Relaxed structures from a DFT study of SiCl2OC(CH3)(CHC(CH3)(O)) adsorbed on Si-terminated MnP-type RhSi(011) (axes b < a < c)

They can include metastable forms and reference structures, such as a clean host or a free molecule. Learned potentials proposed many of the starting structures, and made any amorphous part.

A slab (C5Cl2H7O2Rh48Si49), relaxed in rev-vdW-DF2 with the first 48 atoms held:
113
Lattice="13.2151 0 0 -5.5688 11.9845 0 0 0 25" pbc="T T F"
Si 12.645 1.027 6
Si 5.431 1.414 6
Si 7.949 4.023 6
Si 0.735 4.41 6
Si 3.253 7.019 6
Si 9.255 7.406 6
Si -1.443 10.016 6
Si 4.559 10.403 6
Rh 10.353 0.718 6.726
Rh 1.421 2.201 6.726
Rh 5.657 3.714 6.726
Rh 9.94 5.197 6.726
Rh 0.961 6.71 6.726
Rh 5.244 8.194 6.726
Rh -3.735 9.707 6.726
Rh 0.548 11.19 6.726
Rh 3.475 0.243 6.992
Rh 7.711 1.756 6.992
Rh -1.221 3.239 6.992
Rh 3.015 4.752 6.992
Rh 7.298 6.235 6.992
Rh -1.681 7.748 6.992
Rh 2.602 9.231 6.992
Rh 6.838 10.744 6.992
Si 3.701 2.543 7.718
Si 9.702 2.93 7.718
Si -0.995 5.539 7.718
Si 5.006 5.926 7.718
Si 7.524 8.535 7.718
Si 0.31 8.922 7.718
Si 2.828 11.531 7.718
Si -4.386 11.918 7.718
Si 0.161 2.173 8.795
Si 6.162 2.559 8.795
Si 8.68 5.169 8.795
Si 1.466 5.556 8.795
Si 3.984 8.165 8.795
Si -3.23 8.552 8.795
Si -0.712 11.161 8.795
Si 5.289 11.548 8.795
Rh 6.848 0.35 9.521
Rh 11.084 1.863 9.521
Rh 2.152 3.346 9.521
Rh 6.388 4.859 9.521
Rh -2.544 6.343 9.521
Rh 1.692 7.856 9.521
Rh 5.975 9.339 9.521
Rh -3.004 10.852 9.521
Rh 4.22 1.392 9.725
Rh 8.44 2.923 9.732
Rh -0.471 4.386 9.727
Rh 3.745 5.915 9.733
Rh 8.046 7.378 9.716
Rh 3.358 10.381 9.731
Rh 7.567 11.917 9.701
Rh -0.954 8.905 9.761
Si 8.248 9.711 10.427
Si 9.126 0.705 10.477
Si 1.926 1.075 10.501
Si 4.422 3.701 10.491
Si 10.463 4.064 10.467
Si -0.257 6.686 10.465
Si 5.75 7.085 10.497
Si 1.072 10.071 10.461
Si 9.424 6.389 11.624
Si 5.605 0.479 11.668
Si 11.723 0.772 11.662
Si 0.912 3.443 11.684
Si 6.984 3.786 11.668
Si 2.322 6.776 11.668
Si 4.795 9.417 11.721
Si -2.448 9.844 11.673
Rh 3.322 0.172 12.249
Rh 7.115 6.153 12.237
Rh 2.449 9.15 12.249
Rh 6.866 10.543 12.155
Rh 7.71 1.573 12.257
Rh -1.386 3.144 12.262
Rh 2.994 4.57 12.266
Rh -1.772 7.612 12.337
Rh 8.821 8.568 12.363
Rh -0.169 10.143 12.447
Rh 0.714 1.121 12.514
Rh 5.005 2.65 12.515
Rh 9.228 4.133 12.454
Rh 0.273 5.652 12.5
Rh 4.544 7.166 12.5
Rh 4.148 11.611 12.487
Si 9.945 1.924 13.045
Si 0.566 7.942 13.032
Si 1.833 11.32 13.018
Si 2.696 2.312 13.07
Si 5.238 4.958 13.071
Si -2.009 5.302 13.122
Si 6.605 8.34 13.273
Si -4.193 10.862 13.287
Si -2.371 8.015 14.535
O 6.677 8.481 14.948
O -3.579 8.878 15.236
C -3.982 10.284 15.17
Cl -2.8 6.035 15.403
H 4.67 10.191 15.38
H -1.985 11.107 15.448
C 6.735 9.693 15.602
Cl -0.624 8.456 15.706
C 7.851 10.447 15.729
H 2.263 0.199 15.947
C -2.973 11.134 15.93
C 5.415 10.08 16.189
H 7.711 11.376 16.289
H 5.476 11.022 16.748
H 5.047 9.284 16.855
H -2.877 10.777 16.968

A slab (C5Cl2H7O2Rh48Si49), relaxed in rev-vdW-DF2 with the first 48 atoms held:
113
Lattice="13.2151 0 0 -5.5688 11.9845 0 0 0 25" pbc="T T F"
Si 12.645 1.027 6
Si 5.431 1.414 6
Si 7.949 4.023 6
Si 0.735 4.41 6
Si 3.253 7.019 6
Si 9.255 7.406 6
Si -1.443 10.016 6
Si 4.559 10.403 6
Rh 10.353 0.718 6.726
Rh 1.421 2.201 6.726
Rh 5.657 3.714 6.726
Rh 9.94 5.197 6.726
Rh 0.961 6.71 6.726
Rh 5.244 8.194 6.726
Rh -3.735 9.707 6.726
Rh 0.548 11.19 6.726
Rh 3.475 0.243 6.992
Rh 7.711 1.756 6.992
Rh -1.221 3.239 6.992
Rh 3.015 4.752 6.992
Rh 7.298 6.235 6.992
Rh -1.681 7.748 6.992
Rh 2.602 9.231 6.992
Rh 6.838 10.744 6.992
Si 3.701 2.543 7.718
Si 9.702 2.93 7.718
Si -0.995 5.539 7.718
Si 5.006 5.926 7.718
Si 7.524 8.535 7.718
Si 0.31 8.922 7.718
Si 2.828 11.531 7.718
Si -4.386 11.918 7.718
Si 0.161 2.173 8.795
Si 6.162 2.559 8.795
Si 8.68 5.169 8.795
Si 1.466 5.556 8.795
Si 3.984 8.165 8.795
Si -3.23 8.552 8.795
Si -0.712 11.161 8.795
Si 5.289 11.548 8.795
Rh 6.848 0.35 9.521
Rh 11.084 1.863 9.521
Rh 2.152 3.346 9.521
Rh 6.388 4.859 9.521
Rh -2.544 6.343 9.521
Rh 1.692 7.856 9.521
Rh 5.975 9.339 9.521
Rh -3.004 10.852 9.521
Rh 4.223 1.394 9.733
Rh 8.444 2.925 9.736
Rh -0.473 4.39 9.735
Rh 3.742 5.921 9.723
Rh -0.951 8.914 9.715
Rh 3.357 10.383 9.731
Rh 7.565 11.911 9.721
Rh 8.04 7.38 9.752
Si 9.129 0.704 10.473
Si 1.923 1.085 10.491
Si 4.43 3.708 10.475
Si 10.457 4.074 10.478
Si -0.265 6.698 10.48
Si 5.748 7.088 10.48
Si 8.233 9.709 10.464
Si 1.059 10.068 10.478
Si 9.475 6.438 11.61
Si 5.605 0.456 11.668
Si 11.71 0.795 11.665
Si 0.886 3.453 11.677
Si 6.949 3.775 11.662
Si 2.29 6.761 11.667
Si 4.793 9.405 11.717
Si -2.384 9.798 11.66
Rh 7.708 1.564 12.237
Rh 2.988 4.542 12.197
Rh -1.673 7.598 12.212
Rh 2.45 9.134 12.242
Rh 6.844 10.566 12.24
Rh 3.304 0.168 12.268
Rh -1.419 3.172 12.288
Rh 7.198 6.094 12.335
Rh 4.527 7.104 12.441
Rh 8.835 8.607 12.429
Rh 0.709 1.166 12.511
Rh 5.005 2.643 12.482
Rh 9.2 4.139 12.48
Rh 0.282 5.633 12.514
Rh -0.151 10.149 12.502
Rh 4.147 11.607 12.488
Si 9.932 1.928 13.043
Si 0.535 7.935 13.048
Si 1.848 11.32 13.023
Si 2.698 2.352 13.061
Si -2.035 5.372 13.145
Si -4.172 10.911 13.051
Si 6.56 8.305 13.24
Si 5.164 4.933 13.273
Si 7.951 5.805 14.51
H 2.4 5.486 14.944
O 5.069 5.127 14.968
Cl 10.153 6.214 15.155
C 6.359 7.95 15.165
C 4.368 6.276 15.298
C 4.926 7.52 15.319
Cl 7.887 3.968 15.51
O 7.277 6.9 15.552
H 4.241 8.329 15.589
C 2.965 6.008 15.737
H 6.024 10.011 15.757
H 7.719 9.473 15.876
H 2.439 6.934 16.006
C 6.674 9.165 16.028
H 2.986 5.34 16.613
H 6.526 8.925 17.093

A slab (C5Cl2H7O2Rh48Si49), relaxed in rev-vdW-DF2 with the first 48 atoms held:
113
Lattice="13.2151 0 0 -5.5688 11.9845 0 0 0 25" pbc="T T F"
Si 12.645 1.027 6
Si 5.431 1.414 6
Si 7.949 4.023 6
Si 0.735 4.41 6
Si 3.253 7.019 6
Si 9.255 7.406 6
Si -1.443 10.016 6
Si 4.559 10.403 6
Rh 10.353 0.718 6.726
Rh 1.421 2.201 6.726
Rh 5.657 3.714 6.726
Rh 9.94 5.197 6.726
Rh 0.961 6.71 6.726
Rh 5.244 8.194 6.726
Rh -3.735 9.707 6.726
Rh 0.548 11.19 6.726
Rh 3.475 0.243 6.992
Rh 7.711 1.756 6.992
Rh -1.221 3.239 6.992
Rh 3.015 4.752 6.992
Rh 7.298 6.235 6.992
Rh -1.681 7.748 6.992
Rh 2.602 9.231 6.992
Rh 6.838 10.744 6.992
Si 3.701 2.543 7.718
Si 9.702 2.93 7.718
Si -0.995 5.539 7.718
Si 5.006 5.926 7.718
Si 7.524 8.535 7.718
Si 0.31 8.922 7.718
Si 2.828 11.531 7.718
Si -4.386 11.918 7.718
Si 0.161 2.173 8.795
Si 6.162 2.559 8.795
Si 8.68 5.169 8.795
Si 1.466 5.556 8.795
Si 3.984 8.165 8.795
Si -3.23 8.552 8.795
Si -0.712 11.161 8.795
Si 5.289 11.548 8.795
Rh 6.848 0.35 9.521
Rh 11.084 1.863 9.521
Rh 2.152 3.346 9.521
Rh 6.388 4.859 9.521
Rh -2.544 6.343 9.521
Rh 1.692 7.856 9.521
Rh 5.975 9.339 9.521
Rh -3.004 10.852 9.521
Rh -0.463 4.392 9.729
Rh 3.738 5.92 9.731
Rh 8.05 7.391 9.736
Rh 3.363 10.388 9.703
Rh 7.568 11.907 9.729
Rh 4.217 1.386 9.771
Rh 8.433 2.91 9.783
Rh -0.932 8.937 9.762
Si 1.104 10.079 10.42
Si 9.111 0.713 10.522
Si 1.915 1.081 10.476
Si 4.42 3.716 10.457
Si 10.488 4.064 10.466
Si -0.271 6.707 10.505
Si 5.749 7.074 10.472
Si 8.236 9.7 10.465
Si 5.693 0.407 11.645
Si 7.006 3.791 11.64
Si -2.428 9.721 11.622
Si 11.679 0.791 11.696
Si 0.91 3.43 11.669
Si 9.458 6.442 11.676
Si 2.253 6.79 11.71
Si 4.704 9.432 11.653
Rh 3.005 4.559 12.249
Rh 7.133 6.152 12.245
Rh 2.401 9.139 12.172
Rh 6.806 10.554 12.239
Rh -1.381 3.125 12.263
Rh -1.685 7.529 12.284
Rh 3.394 0.083 12.424
Rh 7.671 1.623 12.396
Rh 5.005 2.611 12.445
Rh 9.246 4.139 12.42
Rh 0.749 1.122 12.515
Rh 0.319 5.606 12.473
Rh 4.516 7.142 12.483
Rh 8.805 8.613 12.477
Rh -0.223 10.05 12.465
Rh 4.108 11.601 12.459
Si 2.718 2.332 13.038
Si 5.225 4.934 12.999
Si 6.5 8.324 13.035
Si -1.977 5.304 13.061
Si -4.192 10.895 13.053
Si 1.845 11.226 13.235
Si 9.963 1.897 13.253
Si 0.542 7.918 13.315
Si -1.107 11.1 14.332
C 7.137 1.455 14.741
O 9.545 1.858 14.944
H 6.182 1.976 14.869
C 8.243 2.287 14.938
H 8.73 4.4 14.851
C 1.42 11.94 14.985
H 7.025 4.044 15.287
C 8.063 3.702 15.388
Cl 0.861 7.67 15.379
O 0.029 11.737 15.354
Cl -2.46 10.303 15.719
H 3.35 11.547 15.886
C 2.285 11.405 16.116
H 2.091 10.332 16.253
H 8.353 3.743 16.453
H 2.053 11.934 17.055

A slab (C5Cl2H7O2Rh48Si49), relaxed in rev-vdW-DF2 with the first 48 atoms held:
113
Lattice="13.2151 0 0 -5.5688 11.9845 0 0 0 25" pbc="T T F"
Si 12.645 1.027 6
Si 5.431 1.414 6
Si 7.949 4.023 6
Si 0.735 4.41 6
Si 3.253 7.019 6
Si 9.255 7.406 6
Si -1.443 10.016 6
Si 4.559 10.403 6
Rh 10.353 0.718 6.726
Rh 1.421 2.201 6.726
Rh 5.657 3.714 6.726
Rh 9.94 5.197 6.726
Rh 0.961 6.71 6.726
Rh 5.244 8.194 6.726
Rh -3.735 9.707 6.726
Rh 0.548 11.19 6.726
Rh 3.475 0.243 6.992
Rh 7.711 1.756 6.992
Rh -1.221 3.239 6.992
Rh 3.015 4.752 6.992
Rh 7.298 6.235 6.992
Rh -1.681 7.748 6.992
Rh 2.602 9.231 6.992
Rh 6.838 10.744 6.992
Si 3.701 2.543 7.718
Si 9.702 2.93 7.718
Si -0.995 5.539 7.718
Si 5.006 5.926 7.718
Si 7.524 8.535 7.718
Si 0.31 8.922 7.718
Si 2.828 11.531 7.718
Si -4.386 11.918 7.718
Si 0.161 2.173 8.795
Si 6.162 2.559 8.795
Si 8.68 5.169 8.795
Si 1.466 5.556 8.795
Si 3.984 8.165 8.795
Si -3.23 8.552 8.795
Si -0.712 11.161 8.795
Si 5.289 11.548 8.795
Rh 6.848 0.35 9.521
Rh 11.084 1.863 9.521
Rh 2.152 3.346 9.521
Rh 6.388 4.859 9.521
Rh -2.544 6.343 9.521
Rh 1.692 7.856 9.521
Rh 5.975 9.339 9.521
Rh -3.004 10.852 9.521
Rh 4.221 1.396 9.734
Rh 8.441 2.922 9.72
Rh 3.744 5.923 9.733
Rh 8.054 7.387 9.731
Rh -0.957 8.914 9.705
Rh 3.354 10.383 9.712
Rh 7.566 11.911 9.728
Rh -0.486 4.372 9.764
Si 9.119 0.712 10.457
Si 1.917 1.085 10.48
Si 4.423 3.711 10.475
Si 10.442 4.09 10.498
Si -0.275 6.714 10.472
Si 5.76 7.071 10.475
Si 8.251 9.695 10.472
Si 1.054 10.066 10.471
Si 5.602 0.45 11.672
Si 11.678 0.802 11.662
Si 0.922 3.463 11.651
Si 7.015 3.777 11.659
Si 9.498 6.425 11.713
Si 2.261 6.816 11.722
Si 4.739 9.436 11.651
Si -2.383 9.774 11.651
Rh 3.296 0.166 12.247
Rh 7.689 1.55 12.224
Rh 7.16 6.149 12.246
Rh -1.659 7.583 12.203
Rh 2.442 9.169 12.207
Rh 6.836 10.566 12.243
Rh 3.01 4.586 12.258
Rh -1.34 3.134 12.44
Rh 0.301 5.625 12.427
Rh 4.13 11.613 12.44
Rh 0.711 1.166 12.521
Rh 5.013 2.643 12.49
Rh 9.234 4.125 12.474
Rh 4.54 7.149 12.487
Rh 8.842 8.62 12.486
Rh -0.17 10.141 12.47
Si 2.726 2.349 13.023
Si 5.249 4.948 13.025
Si 6.538 8.327 13.023
Si -4.154 10.924 13.033
Si 9.866 1.91 13.136
Si 1.826 11.302 13.06
Si -2.001 5.394 13.284
Si 0.542 7.969 13.285
Si -1.053 2.915 14.698
O 0.8 7.879 14.961
H -1.636 7.528 15.128
H 1.908 5.405 15.241
C -1.965 5.413 15.29
Cl 10.361 1.634 15.396
C -1.114 6.617 15.447
C 0.235 6.725 15.51
H 9.248 4.639 15.621
H 9.366 6.415 15.63
Cl 0.418 1.869 15.738
O -1.289 4.208 15.693
C 9.876 5.488 15.933
C 1.256 5.783 16.049
H 0.799 4.941 16.576
H 1.905 6.34 16.745
H 9.969 5.479 17.031
